Relaxed point defects in CaAl2O4 (P21/c)

Each is one defect in a periodic cell, named by the atoms that it adds and removes. Nearby atoms may have rearranged, and its site needn't be the most stable one. Unless it was free, the lattice is the bulk crystal's, which may come from another functional.

One interstitial Si atom (Al32Ca16O64Si), relaxed in r2SCAN with the lattice free:
113
Lattice="-8.0961 -8.6545 -0.0401 -8.1052 8.6629 0.0943 -23.3935 -0.0679 -10.1129" pbc="T T T"
O -29.42 -5.098 -9.792
O -37.723 0.537 -9.656
O -29.703 0.495 -9.703
O -29.408 3.595 -9.722
O -30.337 -2.294 -9.428
O -27.633 -1.506 -9.443
O -30.286 6.371 -9.41
O -35.688 -1.385 -9.197
Al -34.003 -0.891 -8.995
Al -26.05 -0.888 -8.975
Ca -27.62 -6.513 -8.876
Al -29.241 -1.022 -8.916
Ca -23.231 1.859 -8.901
Al -25.261 -3.828 -8.793
Ca -31.504 1.809 -8.826
Al -29.27 7.662 -8.796
Al -30.14 -3.881 -8.726
Al -30.171 4.78 -8.665
Al -25.22 4.763 -8.682
Ca -27.854 2.116 -8.64
O -23.683 -4.478 -8.405
O -33.645 0.666 -8.285
O -23.628 4.115 -8.288
O -25.419 -2.237 -8.025
O -25.35 6.396 -7.993
O -26.367 -4.875 -7.916
O -26.227 0.52 -7.941
O -26.364 3.718 -7.874
O -29.249 -3.771 -7.216
O -21.237 -3.779 -7.213
O -29.034 -0.709 -7.187
O -23.617 0.215 -7.173
O -21.199 -0.841 -7.129
O -29.827 2.06 -7.125
O -21.38 1.998 -6.996
O -31.638 -0.047 -6.738
Ca -19.451 -2.279 -6.613
Ca -27.472 -2.249 -6.598
Al -17.1 0.567 -6.578
Al -25.209 0.556 -6.499
Ca -23.897 -2.341 -6.256
Al -22.094 0.446 -6.296
Al -30.023 0.475 -6.344
Al -21.255 -5.224 -6.22
Al -17.925 3.4 -6.202
Al -26.168 3.4 -6.15
Al -21.185 3.549 -6.084
Ca -23.967 6.384 -6.131
Si -19.707 1.223 -6.028
O -16.828 2.125 -5.768
O -19.655 -5.707 -5.695
O -25.105 2.102 -5.704
O -17.548 -3.747 -5.474
O -17.685 -0.736 -5.474
O -19.553 2.987 -5.494
O -25.644 -0.754 -5.376
O -17.492 4.887 -5.357
O -22.109 -4.923 -4.698
O -13.638 0.658 -4.652
O -22.576 0.694 -4.637
O -22.143 3.724 -4.635
O -19.995 -2.956 -4.468
O -20.037 5.543 -4.54
O -22.705 -2.139 -4.308
O -14.57 -2.125 -4.309
Al -18.397 -3.463 -3.952
Al -21.585 -3.416 -3.912
Al -13.501 -3.437 -3.928
Al -18.466 5.097 -3.884
Ca -15.817 -6.324 -3.847
Ca -15.718 2.357 -3.772
Al -9.555 -0.626 -3.667
Al -17.63 -0.504 -3.716
Al -14.384 -0.538 -3.6
Al -22.667 -0.601 -3.478
Ca -12.084 2.227 -3.543
Ca -20.248 2.215 -3.303
O -16.012 0.005 -3.205
O -18.359 -4.924 -2.979
O -9.992 -2.19 -2.966
O -17.882 -2.094 -2.96
O -10.518 0.673 -3.008
O -18.607 0.669 -2.857
O -18.417 3.666 -2.866
O -8.036 -0.319 -2.821
O -13.201 -3.808 -2.232
O -13.247 4.906 -2.151
O -14.208 -6.459 -2.112
O -14.152 2.188 -2.062
O -13.447 8.108 -2.085
O -13.566 -0.663 -2.034
O -15.918 -4.204 -1.78
O -15.934 4.35 -1.768
Al -9.439 -4.882 -1.438
Al -14.336 -4.848 -1.378
Al -9.433 3.821 -1.39
Ca -11.782 6.523 -1.399
Ca -11.817 -2.191 -1.322
Ca -16.246 -1.898 -1.261
Al -10.32 0.912 -1.265
Al -14.321 3.798 -1.329
Al -10.354 -7.714 -1.219
Ca -8.281 -2.03 -1.228
Al -13.553 0.832 -1.11
Al -5.499 0.838 -1.121
O -11.933 1.413 -0.771
O -9.239 2.197 -0.752
O -9.257 -6.456 -0.697
O -3.885 1.447 -0.722
O -10.007 -0.671 -0.525
O -10.118 -3.661 -0.356
O -1.804 -0.569 -0.382
O -10.196 5.003 -0.321
